Relaxed crystal structures

Ta2NiP (P21/m), relaxed in r2SCAN:
{"group": "P2_1/m", "cell": {"a": 4.988, "b": 3.48, "c": 6.978, "beta": 110.1}, "sites": [["Ta", "2e", 0.1898, 0.25, 0.4243], ["Ta", "2e", 0.1946, 0.25, 0.9238], ["Ni", "2e", 0.6383, 0.25, 0.7827], ["P", "2e", 0.6409, 0.25, 0.2843]]}
